Relaxed structures: Pm-3m SrMg(110) on Im-3m V(110)

1 cell of SrMg(110) on 4 of V(110), with [001] along [1-10]; the film is strained by +0.8% and +0.8% in the plane and −0.5% along its normal. The learned potential PET-MAD placed the film on the substrate, for up to three pairs of terminations. DFT then relaxed up to 6 Å on each side of the interface, with the rest of the substrate held and the rest of the film rigid, and the same atoms of each slab alone.

The interface (4 Mg, 4 Sr and 24 V atoms), relaxed in r2SCAN+rVV10:
32
Lattice="-3.4397 2.4322 0 -3.4397 -4.8645 0 0 0 35.84" pbc="T T F"
V -6.017 -1.228 6.976
V -3.437 -1.228 6.976
V -4.297 1.204 6.976
V -1.717 1.204 6.976
V -4.299 -2.441 8.941
V -5.159 -0.009 8.941
V -2.579 -0.009 8.941
V -3.439 2.423 8.941
V -2.581 -3.65 11.075
V -3.44 -1.218 11.075
V -0.861 -1.218 11.075
V -1.721 1.214 11.075
V -3.437 -4.86 13.148
V -4.299 -2.431 13.141
V -1.721 -2.434 13.148
V -2.579 0.001 13.141
V -5.15 -3.634 15.217
V -2.578 -3.646 15.233
V -3.447 -1.226 15.217
V -0.859 -1.214 15.217
V -2.579 0.003 17.107
V -6.878 -2.431 17.253
V -4.299 -2.43 17.335
V -1.718 -2.43 17.254
Mg -6.016 -1.22 19.795
Sr -2.577 -0.005 20.127
Sr -4.301 -2.444 22.966
Mg -4.302 1.203 23.003
Sr -2.582 -0.013 25.882
Mg -6.018 -1.226 25.955
Mg -4.305 1.2 28.686
Sr -4.307 -2.448 28.852

The strained slab of Pm-3m SrMg(110) alone (4 Mg and 4 Sr atoms), relaxed in r2SCAN+rVV10:
8
Lattice="-3.4397 2.4322 0 -3.4397 -4.8645 0 0 0 22.4" pbc="T T F"
Sr -2.586 -0.02 6.79
Mg -6.026 -1.237 7.02
Mg -4.303 1.198 9.632
Sr -4.304 -2.451 9.78
Mg -6.021 -1.232 12.728
Sr -2.584 -0.019 12.655
Mg -4.308 1.194 15.459
Sr -4.31 -2.454 15.625
